Relaxed structures from a DFT study of the etch step (*O)2SiF2 + SF4(g) → (*O)SiF3 + *OSF3 (SF4 breaking the Si-O back bond) on α-quartz SiO2(0001) with 9.7 geminal silanols per nm²

They can include metastable forms, forms that only their symmetry keeps from distorting, and reference structures, such as a clean host or a free molecule. Many lattices were held, and may come from another functional. Learned potentials proposed many of the starting structures, and made any amorphous part.

A slab (6 F, 26 H, 82 O, 1 S and 35 Si atoms), relaxed in r2SCAN+rVV10 with the first 56 atoms held:
150
Lattice="12.8783 0 0 -6.4392 11.153 0 0 0 25" pbc="T T F"
O 4.898 0.035 6
H 0.004 0.703 6.009
O 0.299 1.628 6
H 8.283 2.296 6.009
O 8.578 3.221 6
H 3.683 3.89 6.009
O 3.978 4.815 6
H -0.916 5.483 6.009
O -0.621 6.408 6
H 7.363 7.076 6.009
O 7.658 8.001 6
H 2.764 8.669 6.009
O 3.058 9.595 6
H -1.836 10.263 6.009
H 6.634 0.006 6.192
H 2.035 1.599 6.192
H 10.314 3.192 6.192
H 5.714 4.786 6.192
H 1.115 6.379 6.192
H -3.484 7.972 6.192
H 4.794 9.565 6.192
O 7.541 0.274 6.441
O 2.942 1.867 6.441
O -1.658 3.46 6.441
O 6.621 5.053 6.441
O 2.022 6.647 6.441
O -2.578 8.24 6.441
O 5.701 9.833 6.441
Si 4.106 0.968 7.098
Si -0.493 2.562 7.098
Si 7.786 4.155 7.098
Si 3.187 5.748 7.098
Si -1.413 7.341 7.098
Si 6.866 8.935 7.098
Si 2.267 10.528 7.098
O 9.677 0.513 7.697
O 5.077 2.107 7.697
O 0.478 3.7 7.697
O 8.757 5.293 7.697
O 4.157 6.887 7.697
O -0.442 8.48 7.697
O -5.042 10.073 7.697
O -0.869 1.538 8.291
O 7.41 3.131 8.291
O 2.81 4.724 8.291
O -1.789 6.317 8.291
O 6.49 7.911 8.291
O 1.891 9.504 8.291
O -2.709 11.097 8.291
Si 10.744 0.739 8.89
Si 6.144 2.333 8.89
Si 1.545 3.926 8.89
Si -3.054 5.519 8.89
Si 5.225 7.113 8.89
Si 0.625 8.706 8.89
Si -3.974 10.299 8.89
O 6.644 0.913 9.467
O 2.032 2.512 9.493
O 10.293 4.103 9.498
O 5.7 5.689 9.474
O 1.082 7.284 9.492
O -3.5 8.882 9.488
O 4.796 10.473 9.475
O 10.053 1.571 10.089
O 5.471 3.16 10.103
O 0.852 4.761 10.091
O 9.143 6.366 10.095
O 4.54 7.945 10.092
O -0.059 9.538 10.091
O -4.65 11.132 10.097
Si 1.733 1.474 10.695
Si 10.012 3.062 10.705
Si 5.43 4.662 10.692
Si 0.808 6.252 10.705
Si -3.773 7.858 10.71
Si 4.495 9.444 10.684
Si -0.097 11.038 10.675
O 4.868 0.119 11.289
O 0.268 1.674 11.334
O 3.026 9.678 11.313
O 8.554 3.273 11.369
O 3.968 4.861 11.35
O -0.63 6.466 11.412
O 7.665 8.102 11.403
O 7.441 0.103 11.839
O -1.729 3.278 11.832
O 6.568 4.913 11.812
O 1.959 6.483 11.818
O -2.629 8.103 11.829
O 5.61 9.668 11.832
O 2.852 1.693 11.851
Si 4.178 1.002 12.446
Si -0.433 2.577 12.482
Si 7.861 4.223 12.484
Si 3.263 5.798 12.464
Si -1.354 7.399 12.523
Si 6.901 8.995 12.517
Si 2.335 10.591 12.456
O 9.809 0.563 12.956
O 5.232 2.083 13.004
O 0.652 3.667 12.976
O 8.948 5.298 12.992
O 4.326 6.891 12.972
O -0.301 8.507 13.051
O -4.971 10.144 13.061
O 3.775 0.061 13.707
O 1.946 9.698 13.748
O -0.841 1.694 13.768
O 7.384 3.387 13.783
O 2.822 4.944 13.768
O -1.83 6.591 13.833
O 6.473 8.124 13.803
Si 10.757 0.825 14.258
Si 6.178 2.435 14.274
Si 1.561 4.059 14.255
Si -2.999 5.564 14.307
Si 5.233 7.207 14.285
Si 0.706 8.814 14.281
Si -3.949 10.437 14.255
O -2.098 4.303 14.81
O 5.984 5.932 14.941
O 4.95 10.667 14.92
O 6.976 1.208 14.961
O 2.332 2.817 14.973
O 1.416 7.529 14.958
F -3.432 9.128 14.962
H 10.365 3.469 15.118
H 0.986 6.667 15.145
H 4.507 9.83 15.148
H 6.594 0.328 15.168
H 4.265 3.117 15.217
H -0.335 4.74 15.202
H 5.554 5.098 15.2
H 8.93 1.611 15.276
O 9.891 1.769 15.282
H 1.866 2.057 15.343
O 5.226 3.249 15.341
O 0.626 4.936 15.265
H 8.005 6.199 15.346
H 3.335 7.823 15.291
O 4.288 8.033 15.328
F 1.761 0.14 15.365
O -0.076 9.764 15.367
O 8.96 6.132 15.499
H -0.994 9.571 15.589
F 4.453 0.455 16.549
S 5.085 1.53 17.738
F 3.708 2.257 17.676
F 4.765 0.426 18.791
F 5.505 2.538 18.972

A slab (6 F, 26 H, 82 O, 1 S and 35 Si atoms), relaxed in r2SCAN+rVV10 with the first 56 atoms held:
150
Lattice="12.8783 0 0 -6.4392 11.153 0 0 0 25" pbc="T T F"
O 4.898 0.035 6
H 0.004 0.703 6.009
O 0.299 1.628 6
H 8.283 2.296 6.009
O 8.578 3.221 6
H 3.683 3.89 6.009
O 3.978 4.815 6
H -0.916 5.483 6.009
O -0.621 6.408 6
H 7.363 7.076 6.009
O 7.658 8.001 6
H 2.764 8.669 6.009
O 3.058 9.595 6
H -1.836 10.263 6.009
H 6.634 0.006 6.192
H 2.035 1.599 6.192
H 10.314 3.192 6.192
H 5.714 4.786 6.192
H 1.115 6.379 6.192
H -3.484 7.972 6.192
H 4.794 9.565 6.192
O 7.541 0.274 6.441
O 2.942 1.867 6.441
O -1.658 3.46 6.441
O 6.621 5.053 6.441
O 2.022 6.647 6.441
O -2.578 8.24 6.441
O 5.701 9.833 6.441
Si 4.106 0.968 7.098
Si -0.493 2.562 7.098
Si 7.786 4.155 7.098
Si 3.187 5.748 7.098
Si -1.413 7.341 7.098
Si 6.866 8.935 7.098
Si 2.267 10.528 7.098
O 9.677 0.513 7.697
O 5.077 2.107 7.697
O 0.478 3.7 7.697
O 8.757 5.293 7.697
O 4.157 6.887 7.697
O -0.442 8.48 7.697
O -5.042 10.073 7.697
O -0.869 1.538 8.291
O 7.41 3.131 8.291
O 2.81 4.724 8.291
O -1.789 6.317 8.291
O 6.49 7.911 8.291
O 1.891 9.504 8.291
O -2.709 11.097 8.291
Si 10.744 0.739 8.89
Si 6.144 2.333 8.89
Si 1.545 3.926 8.89
Si -3.054 5.519 8.89
Si 5.225 7.113 8.89
Si 0.625 8.706 8.89
Si -3.974 10.299 8.89
O 6.637 0.912 9.468
O 2.042 2.522 9.508
O 10.304 4.097 9.474
O 5.682 5.685 9.479
O 1.095 7.296 9.515
O -3.501 8.881 9.489
O 4.812 10.478 9.475
O 10.029 1.559 10.075
O 5.467 3.156 10.104
O 0.84 4.769 10.079
O 9.15 6.364 10.099
O 4.541 7.943 10.091
O -0.068 9.546 10.088
O -4.639 11.141 10.102
Si 1.751 1.482 10.713
Si 9.977 3.055 10.666
Si 5.402 4.656 10.694
Si 0.809 6.25 10.717
Si -3.771 7.858 10.711
Si 4.491 9.444 10.674
Si -0.098 11.044 10.684
O 4.887 0.146 11.337
O 0.277 1.698 11.341
O 8.5 3.287 11.27
O 3.017 9.681 11.279
O 3.94 4.832 11.356
O -0.634 6.489 11.409
O 7.661 8.096 11.396
O 7.455 0.112 11.832
O -1.801 3.249 11.827
O 6.532 4.918 11.821
O -2.637 8.111 11.84
O 5.591 9.649 11.84
O 2.864 1.698 11.876
O 1.942 6.441 11.856
Si 7.847 4.21 12.427
Si 2.346 10.588 12.439
Si 4.187 1.016 12.505
Si -0.471 2.603 12.456
Si 3.228 5.718 12.508
Si -1.355 7.409 12.529
Si 6.884 8.975 12.512
O 9.838 0.545 12.932
O 0.521 3.782 12.926
O 8.945 5.284 12.918
O 4.287 6.805 13.039
O 5.224 2.081 13.12
O -0.318 8.508 13.1
O -5 10.128 13.071
O 3.749 0.034 13.727
O 7.443 3.353 13.726
O 1.971 9.672 13.714
O -0.843 1.726 13.766
O 2.776 4.819 13.78
O -1.851 6.572 13.82
O 6.466 8.073 13.786
Si 10.764 0.831 14.244
Si 1.433 4.048 14.241
Si 6.277 2.404 14.326
Si -3.057 5.58 14.256
Si 5.213 7.189 14.308
Si 0.737 8.809 14.295
Si -3.961 10.388 14.257
O 7.103 1.138 14.892
O -2.281 4.322 14.9
F -3.457 9.013 14.876
O 4.98 10.685 14.911
O 1.917 2.675 14.95
O 5.848 5.867 15.02
O 1.451 7.519 14.953
H 10.206 3.439 15.101
H 1.011 6.657 15.138
H 4.536 9.849 15.143
H 6.741 0.263 15.16
H 1.244 2.019 15.166
H -0.387 4.836 15.248
O 0.571 5.023 15.237
H 6.806 5.908 15.198
H 8.912 1.556 15.257
O 9.871 1.759 15.257
O 8.808 6.265 15.343
H 3.34 7.85 15.318
O 4.293 8.065 15.329
H -4.042 7.228 15.394
O 0.043 9.783 15.406
F -4.691 11.133 15.439
H 5.365 4.096 15.466
O 5.511 3.136 15.55
H -0.851 9.688 15.755
F -2.082 11.061 16.574
S 3.902 1.534 17.125
F 3.524 2.966 17.827
F 5.216 1.5 17.953
F 2.947 0.816 18.13

A slab (6 F, 26 H, 82 O, 1 S and 35 Si atoms), relaxed in r2SCAN+rVV10 with the first 56 atoms held:
150
Lattice="12.8783 0 0 -6.4392 11.153 0 0 0 25" pbc="T T F"
O 4.898 0.035 6
H 0.004 0.703 6.009
O 0.299 1.628 6
H 8.283 2.296 6.009
O 8.578 3.221 6
H 3.683 3.89 6.009
O 3.978 4.815 6
H -0.916 5.483 6.009
O -0.621 6.408 6
H 7.363 7.076 6.009
O 7.658 8.001 6
H 2.764 8.669 6.009
O 3.058 9.595 6
H -1.836 10.263 6.009
H 6.634 0.006 6.192
H 2.035 1.599 6.192
H 10.314 3.192 6.192
H 5.714 4.786 6.192
H 1.115 6.379 6.192
H -3.484 7.972 6.192
H 4.794 9.565 6.192
O 7.541 0.274 6.441
O 2.942 1.867 6.441
O -1.658 3.46 6.441
O 6.621 5.053 6.441
O 2.022 6.647 6.441
O -2.578 8.24 6.441
O 5.701 9.833 6.441
Si 4.106 0.968 7.098
Si -0.493 2.562 7.098
Si 7.786 4.155 7.098
Si 3.187 5.748 7.098
Si -1.413 7.341 7.098
Si 6.866 8.935 7.098
Si 2.267 10.528 7.098
O 9.677 0.513 7.697
O 5.077 2.107 7.697
O 0.478 3.7 7.697
O 8.757 5.293 7.697
O 4.157 6.887 7.697
O -0.442 8.48 7.697
O -5.042 10.073 7.697
O -0.869 1.538 8.291
O 7.41 3.131 8.291
O 2.81 4.724 8.291
O -1.789 6.317 8.291
O 6.49 7.911 8.291
O 1.891 9.504 8.291
O -2.709 11.097 8.291
Si 10.744 0.739 8.89
Si 6.144 2.333 8.89
Si 1.545 3.926 8.89
Si -3.054 5.519 8.89
Si 5.225 7.113 8.89
Si 0.625 8.706 8.89
Si -3.974 10.299 8.89
O 5.688 5.683 9.445
O -3.475 8.872 9.432
O 4.867 10.476 9.422
O 6.561 0.899 9.501
O 10.317 4.112 9.508
O 1.087 7.291 9.494
O 2.027 2.542 9.6
O 10.065 1.576 10.093
O 5.488 3.173 10.101
O 0.828 4.776 10.075
O 9.151 6.373 10.094
O 4.508 7.937 10.07
O -0.098 9.528 10.081
O -4.62 11.133 10.113
Si 4.473 9.453 10.606
Si 10.051 3.068 10.719
Si 5.445 4.674 10.679
Si 0.802 6.259 10.703
Si -3.737 7.88 10.675
Si -0.171 11.011 10.704
Si 1.77 1.45 10.783
O 2.985 9.806 11.093
O 7.688 8.162 11.328
O 4.837 0.043 11.437
O 0.299 1.607 11.436
O 8.603 3.322 11.391
O 3.99 4.847 11.36
O -0.615 6.495 11.446
O 6.62 5.003 11.737
O -1.678 3.256 11.845
O 1.968 6.475 11.801
O -2.59 8.163 11.772
O 5.512 9.604 11.828
O 7.375 0.085 11.852
O 2.864 1.592 11.987
Si 2.327 10.601 12.331
Si 7.914 4.347 12.441
Si 6.864 8.97 12.443
Si 3.251 5.77 12.461
Si -1.326 7.495 12.512
Si 4.235 0.997 12.597
Si -0.45 2.494 12.563
O 9.71 0.627 12.867
O 5.276 2.191 12.939
O 9.005 5.425 12.933
O 4.301 6.858 12.993
O -0.246 8.586 13.024
O -5.137 10.182 13.088
O 0.641 3.507 13.176
O 2.121 9.533 13.516
O 2.779 4.917 13.746
O 6.476 8.059 13.717
O 11.879 1.583 13.793
O 7.378 3.603 13.765
O -1.836 6.775 13.854
O 4.074 0.209 14.037
Si 6.223 2.577 14.205
Si 0.859 8.802 14.187
F 1.46 0.853 14.33
Si 10.441 0.98 14.273
Si -3.014 5.75 14.29
Si 5.225 7.207 14.275
Si 1.535 4.11 14.377
S -5.832 10.716 14.581
O 7.141 1.363 14.759
O -2.112 4.518 14.85
O 5.946 5.972 15.017
O 1.463 7.521 14.952
H 6.846 0.501 15.102
O 9.688 2.186 15.06
H 10.322 3.66 15.069
H 0.997 6.664 15.118
H 4.203 9.96 15.108
H 8.73 2.011 15.168
H -0.416 4.896 15.155
O 0.554 5.076 15.249
H 5.563 5.096 15.22
O 2.363 3.068 15.317
H 4.322 3.184 15.32
O 5.286 3.327 15.313
H 7.928 6.281 15.296
H 3.396 7.907 15.315
O 4.338 8.151 15.269
F -4.843 9.756 15.334
O 0.237 9.858 15.278
O 4.069 10.906 15.291
O 8.888 6.373 15.406
Si -2.357 11.043 15.607
H 1.917 2.419 15.872
F -2.373 9.506 15.889
F 0.271 0.243 16.093
H 0.248 9.579 16.198
F 5.281 0.531 16.406
F 2.882 0.555 16.377

A slab (6 F, 26 H, 82 O, 1 S and 35 Si atoms), relaxed in r2SCAN+rVV10 with the first 56 atoms held:
150
Lattice="12.8783 0 0 -6.4392 11.153 0 0 0 25" pbc="T T F"
O 4.898 0.035 6
H 0.004 0.703 6.009
O 0.299 1.628 6
H 8.283 2.296 6.009
O 8.578 3.221 6
H 3.683 3.89 6.009
O 3.978 4.815 6
H -0.916 5.483 6.009
O -0.621 6.408 6
H 7.363 7.076 6.009
O 7.658 8.001 6
H 2.764 8.669 6.009
O 3.058 9.595 6
H -1.836 10.263 6.009
H 6.634 0.006 6.192
H 2.035 1.599 6.192
H 10.314 3.192 6.192
H 5.714 4.786 6.192
H 1.115 6.379 6.192
H -3.484 7.972 6.192
H 4.794 9.565 6.192
O 7.541 0.274 6.441
O 2.942 1.867 6.441
O -1.658 3.46 6.441
O 6.621 5.053 6.441
O 2.022 6.647 6.441
O -2.578 8.24 6.441
O 5.701 9.833 6.441
Si 4.106 0.968 7.098
Si -0.493 2.562 7.098
Si 7.786 4.155 7.098
Si 3.187 5.748 7.098
Si -1.413 7.341 7.098
Si 6.866 8.935 7.098
Si 2.267 10.528 7.098
O 9.677 0.513 7.697
O 5.077 2.107 7.697
O 0.478 3.7 7.697
O 8.757 5.293 7.697
O 4.157 6.887 7.697
O -0.442 8.48 7.697
O -5.042 10.073 7.697
O -0.869 1.538 8.291
O 7.41 3.131 8.291
O 2.81 4.724 8.291
O -1.789 6.317 8.291
O 6.49 7.911 8.291
O 1.891 9.504 8.291
O -2.709 11.097 8.291
Si 10.744 0.739 8.89
Si 6.144 2.333 8.89
Si 1.545 3.926 8.89
Si -3.054 5.519 8.89
Si 5.225 7.113 8.89
Si 0.625 8.706 8.89
Si -3.974 10.299 8.89
O -3.438 8.874 9.407
O 4.858 10.474 9.427
O 6.561 0.907 9.519
O 10.314 4.108 9.501
O 5.688 5.688 9.453
O 1.1 7.298 9.5
O 2.018 2.538 9.601
O 10.067 1.571 10.097
O 5.473 3.184 10.094
O 0.835 4.783 10.076
O 9.153 6.368 10.091
O 4.502 7.936 10.07
O -0.109 9.529 10.072
O -4.62 11.123 10.118
Si -3.729 7.881 10.641
Si 4.455 9.451 10.606
Si 10.047 3.067 10.712
Si 5.441 4.681 10.691
Si 0.811 6.267 10.711
Si -0.184 11.005 10.709
Si 1.759 1.445 10.78
O 2.971 9.803 11.102
O 7.67 8.19 11.212
O 4.814 0.04 11.424
O 0.282 1.584 11.427
O 8.601 3.311 11.388
O 4.011 4.895 11.408
O -0.615 6.519 11.435
O 6.628 4.996 11.738
O -1.679 3.26 11.834
O 1.966 6.48 11.82
O -2.628 8.152 11.783
O 5.498 9.595 11.83
O 7.35 0.054 11.872
O 2.842 1.583 11.994
Si 7.911 4.329 12.445
Si 6.846 8.903 12.374
Si 2.292 10.554 12.358
Si -0.455 2.491 12.548
Si 3.245 5.797 12.519
Si -1.342 7.502 12.509
Si 4.216 0.984 12.595
O 9.654 0.592 12.912
O 5.269 2.161 12.949
O 9 5.405 12.937
O -0.307 8.631 13.022
O 4.244 6.902 13.108
O -5.141 10.117 13.063
O 0.651 3.485 13.154
O 2.095 9.467 13.523
O 6.541 7.926 13.601
O 11.859 1.589 13.779
O 7.381 3.561 13.758
O 2.763 4.89 13.761
O -1.831 6.748 13.842
O 4.024 0.186 14.024
Si 6.219 2.549 14.213
Si 0.813 8.758 14.197
Si 10.43 0.987 14.264
Si -3.01 5.73 14.286
Si 5.28 7.191 14.328
F 1.392 0.749 14.384
Si 1.536 4.058 14.381
S -5.842 10.569 14.495
O 7.136 1.336 14.779
O -2.12 4.482 14.835
O 1.304 7.429 14.916
O 5.998 5.916 15.003
H 6.845 0.472 15.124
O 9.666 2.154 15.096
H 10.295 3.643 15.078
H 0.837 6.586 15.098
H 8.702 1.974 15.175
H -0.441 4.766 15.173
H 4.154 8.927 15.207
O 4.144 10.819 15.19
O 2.38 2.977 15.269
H 4.32 3.16 15.316
O 5.286 3.295 15.323
O 0.526 4.939 15.303
H 5.582 5.07 15.25
H 7.943 6.237 15.316
F -4.865 9.657 15.303
O 0.261 9.846 15.302
O 8.903 6.351 15.412
O 4.623 8.116 15.464
Si -2.392 11.003 15.59
F -2.366 9.459 15.835
H 1.935 2.378 15.877
H 4.839 10.895 15.871
F 0.106 0.054 16.121
H 0.17 9.511 16.199
F 2.825 0.452 16.379
F 5.23 0.516 16.388

A slab (6 F, 26 H, 82 O, 1 S and 35 Si atoms), relaxed in r2SCAN+rVV10 with the first 56 atoms held:
150
Lattice="12.8783 0 0 -6.4392 11.153 0 0 0 25" pbc="T T F"
O 4.898 0.035 6
H 0.004 0.703 6.009
O 0.299 1.628 6
H 8.283 2.296 6.009
O 8.578 3.221 6
H 3.683 3.89 6.009
O 3.978 4.815 6
H -0.916 5.483 6.009
O -0.621 6.408 6
H 7.363 7.076 6.009
O 7.658 8.001 6
H 2.764 8.669 6.009
O 3.058 9.595 6
H -1.836 10.263 6.009
H 6.634 0.006 6.192
H 2.035 1.599 6.192
H 10.314 3.192 6.192
H 5.714 4.786 6.192
H 1.115 6.379 6.192
H -3.484 7.972 6.192
H 4.794 9.565 6.192
O 7.541 0.274 6.441
O 2.942 1.867 6.441
O -1.658 3.46 6.441
O 6.621 5.053 6.441
O 2.022 6.647 6.441
O -2.578 8.24 6.441
O 5.701 9.833 6.441
Si 4.106 0.968 7.098
Si -0.493 2.562 7.098
Si 7.786 4.155 7.098
Si 3.187 5.748 7.098
Si -1.413 7.341 7.098
Si 6.866 8.935 7.098
Si 2.267 10.528 7.098
O 9.677 0.513 7.697
O 5.077 2.107 7.697
O 0.478 3.7 7.697
O 8.757 5.293 7.697
O 4.157 6.887 7.697
O -0.442 8.48 7.697
O -5.042 10.073 7.697
O -0.869 1.538 8.291
O 7.41 3.131 8.291
O 2.81 4.724 8.291
O -1.789 6.317 8.291
O 6.49 7.911 8.291
O 1.891 9.504 8.291
O -2.709 11.097 8.291
Si 10.744 0.739 8.89
Si 6.144 2.333 8.89
Si 1.545 3.926 8.89
Si -3.054 5.519 8.89
Si 5.225 7.113 8.89
Si 0.625 8.706 8.89
Si -3.974 10.299 8.89
O 6.63 0.909 9.482
O 2.053 2.53 9.527
O 10.277 4.1 9.493
O 5.676 5.681 9.468
O 1.083 7.292 9.517
O -3.492 8.887 9.482
O 4.896 10.498 9.458
O 10.016 1.561 10.072
O 5.479 3.146 10.107
O 0.815 4.761 10.068
O 9.153 6.406 10.105
O 4.54 7.952 10.079
O -0.091 9.531 10.076
O -4.636 11.136 10.102
Si 4.525 9.46 10.64
Si 1.74 1.471 10.711
Si 9.964 3.052 10.686
Si 5.398 4.649 10.678
Si 0.792 6.239 10.709
Si -3.721 7.906 10.746
Si -0.148 11.022 10.671
O 3.021 9.805 11.103
O 4.813 0.102 11.279
O 0.248 1.657 11.295
O 8.502 3.289 11.331
O 3.912 4.768 11.3
O -0.618 6.469 11.458
O 7.797 8.303 11.541
O -1.783 3.247 11.817
O 6.525 4.939 11.798
O 1.935 6.408 11.835
O -2.53 8.156 11.808
O 7.359 0.034 11.873
O 2.827 1.65 11.912
O 5.556 9.595 11.875
Si 2.334 10.571 12.34
Si -0.48 2.541 12.438
Si 4.156 0.944 12.487
Si 7.83 4.252 12.451
Si 3.208 5.652 12.456
Si -1.319 7.424 12.566
Si 6.809 8.936 12.657
O 9.694 0.617 12.89
O 0.573 3.647 12.941
O 8.932 5.315 12.949
O 4.273 6.713 12.977
O 5.261 1.969 13.072
O -0.256 8.498 13.16
O 2.153 9.472 13.507
O -0.888 1.628 13.704
O 2.792 4.756 13.74
O 6.41 7.801 13.724
O -5.481 10.06 13.692
O -2.714 11.103 13.727
O 7.357 3.428 13.754
O -1.866 6.615 13.845
Si 10.662 0.838 14.176
Si 1.482 3.955 14.239
Si 0.945 8.697 14.231
Si 6.258 2.387 14.29
Si -3.036 5.578 14.282
Si 5.147 6.993 14.313
O 4.777 10.592 14.75
O -2.136 4.312 14.778
O 7.24 1.249 14.904
O 1.52 7.34 14.876
O 2.133 2.666 14.972
O 5.9 5.743 15.005
H 1.035 6.493 15.043
H 4.275 9.812 15.043
H 10.338 3.474 15.09
F -2.102 9.456 15.12
H 7.014 0.349 15.211
H -0.385 4.738 15.168
O 0.585 4.901 15.226
H 3.238 7.578 15.25
S -1.914 10.997 15.188
H 8.908 1.655 15.255
O 9.884 1.777 15.254
H 1.574 1.967 15.338
H 4.337 2.968 15.312
H 7.946 6.125 15.347
O 4.18 7.836 15.313
Si -5.633 10.013 15.307
O 5.296 3.064 15.431
H 5.493 4.933 15.35
O 0.566 9.761 15.414
O 8.908 6.154 15.458
F 0.717 0.355 15.829
F 3.274 0.421 15.914
F -4.319 9.383 15.893
F 6.218 9.145 16.117
H 0.065 9.53 16.206
F -1.34 10.706 16.821

A slab (6 F, 26 H, 82 O, 1 S and 35 Si atoms), relaxed in r2SCAN+rVV10 with the first 56 atoms held:
150
Lattice="12.8783 0 0 -6.4392 11.153 0 0 0 25" pbc="T T F"
O 4.898 0.035 6
H 0.004 0.703 6.009
O 0.299 1.628 6
H 8.283 2.296 6.009
O 8.578 3.222 6
H 3.683 3.89 6.009
O 3.978 4.815 6
H -0.916 5.483 6.009
O -0.621 6.408 6
H 7.363 7.076 6.009
O 7.658 8.001 6
H 2.764 8.669 6.009
O 3.058 9.595 6
H -1.836 10.263 6.009
H 6.634 0.006 6.192
H 2.035 1.599 6.192
H 10.314 3.192 6.192
H 5.714 4.786 6.192
H 1.115 6.379 6.192
H -3.484 7.972 6.192
H 4.794 9.565 6.192
O 7.541 0.274 6.441
O 2.942 1.867 6.441
O -1.658 3.46 6.441
O 6.621 5.054 6.441
O 2.022 6.647 6.441
O -2.578 8.24 6.441
O 5.701 9.833 6.441
Si 4.106 0.968 7.098
Si -0.493 2.562 7.098
Si 7.786 4.155 7.098
Si 3.186 5.748 7.098
Si -1.413 7.342 7.098
Si 6.866 8.935 7.098
Si 2.267 10.528 7.098
O 9.677 0.514 7.697
O 5.077 2.107 7.697
O 0.478 3.7 7.697
O 8.757 5.293 7.697
O 4.157 6.887 7.697
O -0.442 8.48 7.697
O -5.042 10.073 7.697
O -0.869 1.538 8.291
O 7.41 3.131 8.291
O 2.81 4.724 8.291
O -1.789 6.317 8.291
O 6.49 7.911 8.291
O 1.891 9.504 8.291
O -2.709 11.097 8.291
Si 10.744 0.739 8.89
Si 6.144 2.333 8.89
Si 1.545 3.926 8.89
Si -3.054 5.519 8.89
Si 5.224 7.113 8.89
Si 0.625 8.706 8.89
Si -3.974 10.299 8.89
O 4.839 10.467 9.42
O 6.558 0.905 9.515
O 10.304 4.095 9.462
O 5.699 5.688 9.452
O 1.078 7.292 9.509
O -3.478 8.878 9.458
O 2.074 2.553 9.592
O 10.042 1.563 10.084
O 5.481 3.175 10.094
O 0.808 4.768 10.059
O 9.154 6.382 10.101
O 4.528 7.933 10.087
O -0.09 9.536 10.085
O -4.602 11.138 10.119
Si 4.481 9.45 10.617
Si 10.024 3.066 10.677
Si 5.435 4.672 10.678
Si 0.782 6.242 10.704
Si -3.71 7.885 10.709
Si -0.143 11.013 10.722
Si 1.793 1.464 10.769
O 3.006 9.746 11.171
O 8.573 3.336 11.332
O 3.969 4.844 11.331
O 0.304 1.633 11.362
O -0.634 6.463 11.444
O 7.752 8.229 11.425
O 4.875 0.043 11.488
O 7.428 0.088 11.845
O -1.698 3.28 11.774
O 6.589 4.988 11.767
O 1.933 6.43 11.819
O -2.552 8.147 11.797
O 5.572 9.657 11.788
O 2.868 1.569 12.006
Si 7.914 4.341 12.419
Si 2.358 10.6 12.381
Si -0.434 2.563 12.464
Si 3.229 5.736 12.457
Si 6.805 8.936 12.502
Si 4.274 1.043 12.609
Si -1.32 7.435 12.551
O 9.781 0.609 12.882
O 5.333 2.229 12.906
O 9.006 5.422 12.903
O 0.644 3.657 12.951
O 4.241 6.851 12.987
O -0.235 8.514 13.079
O -5.35 10.23 13.318
O 2.099 9.588 13.611
O -0.896 1.703 13.736
O 2.831 4.852 13.75
O 6.379 7.978 13.688
O 7.471 3.548 13.751
O -1.823 6.661 13.871
O 4.12 0.322 14.099
Si 10.697 0.846 14.211
Si 6.308 2.533 14.182
Si 1.544 4.013 14.244
Si 0.878 8.749 14.236
Si -2.98 5.589 14.271
Si 5.158 7.124 14.293
F -4.034 8.626 14.328
O 7.207 1.274 14.677
O -2.066 4.31 14.7
S -4.733 10.13 14.733
O 4.805 10.635 14.839
O 1.517 7.424 14.899
O 2.257 2.763 14.983
H 10.392 3.484 15.03
O 5.935 5.883 14.961
H 6.877 0.492 15.145
H -0.345 4.76 15.144
H 1.056 6.565 15.059
H 4.327 9.821 15.065
F 0.886 0.408 15.164
H 8.896 1.695 15.184
O 9.866 1.81 15.237
H 4.398 3.105 15.246
O 0.621 4.939 15.225
H 5.564 5.024 15.233
H 1.734 2.006 15.29
O 5.358 3.237 15.315
H 8.016 6.18 15.331
H 3.316 7.745 15.342
O 4.264 7.981 15.352
O 0.294 9.74 15.397
O 8.948 5.987 15.504
Si 4.132 0.038 15.686
F 7.186 9.376 15.702
H -0.173 9.334 16.133
F -2.284 9.661 16.061
F 5.399 0.636 16.406
F 2.992 0.718 16.525
